Relaxed structures: monolayer GaS on RhTe2

The learned potential PET-MAD placed the sheet on the contact. DFT then relaxed the sheet and the contact's outer planes.

The sheet on a slab of the contact (Ga32Rh26S32Te52), relaxed in r2SCAN+rVV10:
142
Lattice="14.3037 0 0 -7.1519 12.3874 0 0 0 30.0981" pbc="T T F"
Te 6.052 0.318 7.026
Te 9.903 1.27 7.026
Te -0.55 2.223 7.026
Te 3.301 3.176 7.026
Te 7.152 4.129 7.026
Te 11.003 5.082 7.026
Te 0.55 6.035 7.026
Te 4.401 6.988 7.026
Te 8.252 7.941 7.026
Te -2.201 8.893 7.026
Te 1.65 9.846 7.026
Te 5.501 10.799 7.026
Te -4.951 11.752 7.026
Rh 12.103 0.635 8.391
Rh 1.65 1.588 8.391
Rh 5.501 2.541 8.391
Rh 9.352 3.494 8.391
Rh -1.1 4.447 8.391
Rh 2.751 5.4 8.391
Rh 6.602 6.353 8.391
Rh -3.851 7.305 8.391
Rh 0 8.258 8.391
Rh 3.851 9.211 8.391
Rh 7.702 10.164 8.391
Rh -2.751 11.117 8.391
Rh 1.1 12.07 8.391
Te 0 0 9.727
Te 3.851 0.953 9.727
Te 7.702 1.906 9.727
Te 11.553 2.859 9.727
Te 1.1 3.812 9.727
Te 4.951 4.764 9.727
Te 8.802 5.717 9.727
Te -1.65 6.67 9.727
Te 2.201 7.623 9.727
Te 6.052 8.576 9.727
Te -4.401 9.529 9.727
Te -0.55 10.482 9.727
Te 3.301 11.435 9.727
Te 0.567 6.085 12.302
Te 4.389 7.031 12.332
Te 1.671 9.873 12.327
Te 6.072 0.328 12.378
Te 9.933 1.316 12.378
Te -0.518 2.296 12.373
Te 3.31 3.216 12.354
Te 7.142 4.17 12.378
Te 11.013 5.147 12.366
Te 8.235 7.991 12.391
Te -2.185 8.92 12.355
Te 5.514 10.854 12.38
Te -4.934 11.789 12.402
Rh 12.148 0.696 13.747
Rh 5.487 2.553 13.732
Rh 9.363 3.551 13.727
Rh -1.07 4.54 13.712
Rh 2.732 5.444 13.691
Rh 6.557 6.395 13.733
Rh -3.847 7.371 13.743
Rh 0.034 8.283 13.691
Rh 3.856 9.233 13.714
Rh 1.144 12.069 13.72
Rh 1.665 1.641 13.757
Rh 7.701 10.211 13.78
Rh -2.727 11.123 13.758
Te 7.719 1.92 14.986
Te 11.587 2.948 15.015
Te 4.91 4.782 15.032
Te 8.775 5.78 15.016
Te -0.503 10.485 15.047
Te 3.355 11.468 15.035
Te 0.028 0.061 15.09
Te 3.86 0.958 15.063
Te 1.106 3.876 15.063
Te -1.635 6.751 15.054
Te 2.213 7.652 15.059
Te 6.034 8.615 15.071
Te -4.402 9.573 15.092
S 2.273 5.362 18.434
S 0.459 8.454 18.432
S 4.048 8.458 18.442
S -4.895 11.557 18.445
S 0.465 2.247 18.452
S 11.181 2.232 18.512
S 4.056 2.29 18.474
S 7.622 2.275 18.533
S -1.313 5.324 18.459
S 9.435 5.334 18.515
S 5.868 5.372 18.488
S -3.094 8.441 18.453
S 7.647 8.445 18.461
S 5.816 11.537 18.461
S -1.334 11.575 18.471
S 2.225 11.554 18.487
Ga 0.462 0.185 19.528
Ga 4.029 0.216 19.538
Ga -1.313 3.27 19.549
Ga 2.248 3.305 19.524
Ga 0.477 6.386 19.505
Ga 4.052 6.399 19.524
Ga -4.875 9.491 19.526
Ga -1.317 9.492 19.523
Ga 2.247 9.472 19.523
Ga 5.842 9.472 19.526
Ga 7.599 0.197 19.575
Ga 11.184 0.164 19.565
Ga 5.829 3.317 19.578
Ga 9.42 3.283 19.606
Ga -3.076 6.384 19.55
Ga 7.651 6.397 19.567
Ga 0.473 6.387 21.948
Ga 0.468 0.188 21.967
Ga 4.035 0.205 21.976
Ga 7.61 0.197 22.006
Ga 11.194 0.178 21.998
Ga -1.315 3.277 21.985
Ga 2.253 3.295 21.964
Ga 5.832 3.304 22.009
Ga 9.415 3.286 22.033
Ga -3.092 6.387 21.985
Ga 4.053 6.394 21.965
Ga 7.639 6.394 22.001
Ga -4.885 9.491 21.966
Ga -1.32 9.491 21.963
Ga 2.255 9.48 21.963
Ga 5.843 9.48 21.966
S 0.477 2.25 23.049
S -1.301 5.35 23.045
S 2.26 5.362 23.032
S 0.466 8.447 23.032
S -3.099 8.457 23.047
S 4.048 8.456 23.038
S -4.897 11.55 23.048
S 11.21 2.242 23.078
S 4.034 2.267 23.057
S 7.614 2.26 23.088
S 5.836 5.375 23.065
S 9.427 5.363 23.079
S 7.634 8.465 23.054
S -1.336 11.548 23.056
S 2.248 11.535 23.062
S 5.84 11.538 23.053

The sheet on a slab of the contact (Ga38Rh32S38Te64), relaxed in r2SCAN+rVV10:
172
Lattice="-1.788 -15.4842 0 12.5157 -9.2905 0 0 0 30.3511" pbc="T T F"
Te 9.834 -22.71 7.013
Te 6.705 -20.388 7.013
Te 10.281 -18.839 7.013
Te 3.576 -18.065 7.013
Te 7.152 -16.517 7.013
Te 0.447 -15.742 7.013
Te 10.728 -14.968 7.013
Te 4.023 -14.194 7.013
Te 7.599 -12.645 7.013
Te 0.894 -11.871 7.013
Te 11.175 -11.097 7.013
Te 4.47 -10.323 7.013
Te 8.046 -8.774 7.013
Te 1.341 -8 7.013
Te 4.917 -6.452 7.013
Te 1.788 -4.129 7.013
Rh 8.94 -20.646 8.437
Rh 5.811 -18.323 8.437
Rh 9.387 -16.775 8.437
Rh 2.682 -16 8.437
Rh 6.258 -14.452 8.437
Rh -0.447 -13.678 8.437
Rh 9.834 -12.903 8.437
Rh 3.129 -12.129 8.437
Rh 6.705 -10.581 8.437
Rh 0 -9.807 8.437
Rh 10.281 -9.032 8.437
Rh 3.576 -8.258 8.437
Rh 7.152 -6.71 8.437
Rh 0.447 -5.936 8.437
Rh 4.023 -4.387 8.437
Rh 0.894 -2.065 8.437
Te 8.046 -18.581 9.815
Te 4.917 -16.258 9.815
Te 8.493 -14.71 9.815
Te 1.788 -13.936 9.815
Te 5.364 -12.387 9.815
Te -1.341 -11.613 9.815
Te 8.94 -10.839 9.815
Te 2.235 -10.065 9.815
Te 5.811 -8.516 9.815
Te -0.894 -7.742 9.815
Te 9.387 -6.968 9.815
Te 2.682 -6.194 9.815
Te 6.258 -4.645 9.815
Te -0.447 -3.871 9.815
Te 3.129 -2.323 9.815
Te 0 0 9.815
Te 7.16 -16.526 12.44
Te 11.167 -11.092 12.436
Te 1.354 -7.986 12.436
Te 9.856 -22.7 12.459
Te 6.701 -20.386 12.474
Te 10.278 -18.832 12.472
Te 3.564 -18.046 12.455
Te 0.447 -15.748 12.477
Te 10.731 -14.962 12.49
Te 4.04 -14.187 12.473
Te 7.604 -12.635 12.472
Te 0.888 -11.856 12.474
Te 4.469 -10.338 12.459
Te 8.053 -8.762 12.475
Te 4.925 -6.452 12.477
Te 1.794 -4.13 12.471
Rh 5.795 -18.31 13.832
Rh 6.291 -14.469 13.847
Rh 0.007 -9.764 13.845
Rh 10.304 -9.023 13.833
Rh 3.578 -8.276 13.836
Rh 0.865 -2.074 13.846
Rh 8.941 -20.651 13.857
Rh 9.377 -16.772 13.866
Rh 2.688 -15.976 13.865
Rh -0.428 -13.681 13.869
Rh 9.838 -12.883 13.863
Rh 3.114 -12.135 13.865
Rh 6.701 -10.565 13.859
Rh 7.155 -6.705 13.882
Rh 0.463 -5.942 13.862
Rh 4.038 -4.377 13.858
Te 8.018 -18.587 15.245
Te 1.323 -17.791 15.225
Te 5.372 -12.404 15.221
Te -1.319 -11.589 15.226
Te 2.711 -6.208 15.246
Te 4.484 -20.106 15.269
Te 11.613 -17.016 15.27
Te 4.929 -16.253 15.268
Te 8.514 -14.696 15.271
Te 1.792 -13.932 15.294
Te 8.949 -10.802 15.251
Te 2.231 -10.058 15.268
Te 5.792 -8.511 15.268
Te 9.405 -6.985 15.264
Te -0.447 -3.886 15.265
Te 0.003 -0.003 15.268
S 7.147 -21.21 18.778
S 10.718 -21.234 18.811
S 1.801 -18.137 18.811
S 5.369 -18.133 18.757
S 8.96 -18.119 18.79
S 0.007 -15.031 18.765
S 3.574 -15.027 18.765
S 7.139 -15.032 18.776
S 10.729 -15.03 18.758
S 8.941 -11.954 18.786
S 1.788 -11.937 18.764
S 5.365 -11.922 18.814
S 0.009 -8.85 18.773
S 3.582 -8.831 18.76
S 7.169 -8.84 18.775
S 10.722 -8.837 18.758
S 5.357 -5.753 18.773
S 1.772 -5.731 18.791
S 0.009 -2.63 18.778
Ga 5.353 -20.189 19.846
Ga 3.597 -17.089 19.85
Ga 7.15 -17.099 19.844
Ga 1.789 -13.997 19.846
Ga 10.727 -10.898 19.843
Ga 1.792 -7.808 19.844
Ga 5.371 -7.815 19.847
Ga 8.948 -7.797 19.847
Ga 10.726 -23.312 19.851
Ga 8.931 -20.185 19.864
Ga 10.748 -17.087 19.852
Ga 5.356 -14.003 19.857
Ga 8.94 -14.018 19.852
Ga 0.008 -10.909 19.855
Ga 3.561 -10.888 19.852
Ga 7.168 -10.897 19.863
Ga -0.016 -4.697 19.853
Ga 3.576 -4.724 19.863
Ga 1.794 -1.602 19.857
Ga 10.729 -23.302 22.288
Ga 5.357 -20.191 22.286
Ga 8.935 -20.188 22.296
Ga 3.588 -17.09 22.288
Ga 7.152 -17.098 22.284
Ga 10.741 -17.089 22.29
Ga 1.789 -13.998 22.287
Ga 5.36 -14.001 22.292
Ga 8.941 -14.011 22.29
Ga 0.005 -10.906 22.291
Ga 3.568 -10.895 22.289
Ga 7.162 -10.899 22.295
Ga 10.728 -10.9 22.284
Ga 1.791 -7.807 22.284
Ga 5.37 -7.81 22.286
Ga 8.944 -7.799 22.286
Ga -0.009 -4.702 22.29
Ga 3.577 -4.718 22.296
Ga 1.792 -1.606 22.292
S 7.147 -21.221 23.364
S 10.726 -21.231 23.353
S 1.796 -18.129 23.353
S 5.368 -18.13 23.366
S 8.947 -18.12 23.359
S 0.005 -15.029 23.369
S 3.574 -15.03 23.369
S 7.149 -15.035 23.362
S 10.729 -15.031 23.375
S 1.79 -11.937 23.369
S 5.363 -11.929 23.353
S 8.946 -11.943 23.36
S 0.006 -8.841 23.363
S 3.578 -8.833 23.365
S 7.159 -8.834 23.365
S 10.725 -8.839 23.365
S 1.78 -5.741 23.359
S 5.366 -5.747 23.366
S 0.001 -2.637 23.362
